Relaxed crystal structures

Rb2GaSb2 (Pnma), relaxed in r2SCAN+rVV10:
{"group": "Pnma", "cell": {"a": 15.417, "b": 10.709, "c": 9.229}, "sites": [["Rb", "8d", 0.0192, 0.0337, 0.2205], ["Rb", "8d", 0.2278, 0.5345, 0.6102], ["Ga", "4c", 0.0921, 0.25, 0.6037], ["Ga", "4c", 0.3182, 0.25, 0.7797], ["Sb", "4c", 0.1537, 0.25, 0.8623], ["Sb", "4c", 0.1936, 0.25, 0.3833], ["Sb", "4c", 0.3619, 0.25, 0.5087], ["Sb", "4c", 0.434, 0.25, 0.986]]}

Rb3Ga10Sb7 (I41md), relaxed in r2SCAN+rVV10:
{"group": "I4_1md", "cell": {"a": 11.66, "c": 16.491}, "sites": [["Rb", "8b", 0, 0.2514, 0.125], ["Rb", "4a", 0, 0, 0.5314], ["Sb", "4a", 0, 0, 0.002], ["Sb", "8b", 0, 0.6244, 0.4977], ["Sb", "16c", 0.1888, 0.3082, 0.9424], ["Ga", "8b", 0, 0.6906, 0.3414], ["Ga", "8b", 0, 0.1862, 0.9012], ["Ga", "8b", 0, 0.1074, 0.7607], ["Ga", "16c", 0.2927, 0.18, 0.0598]]}
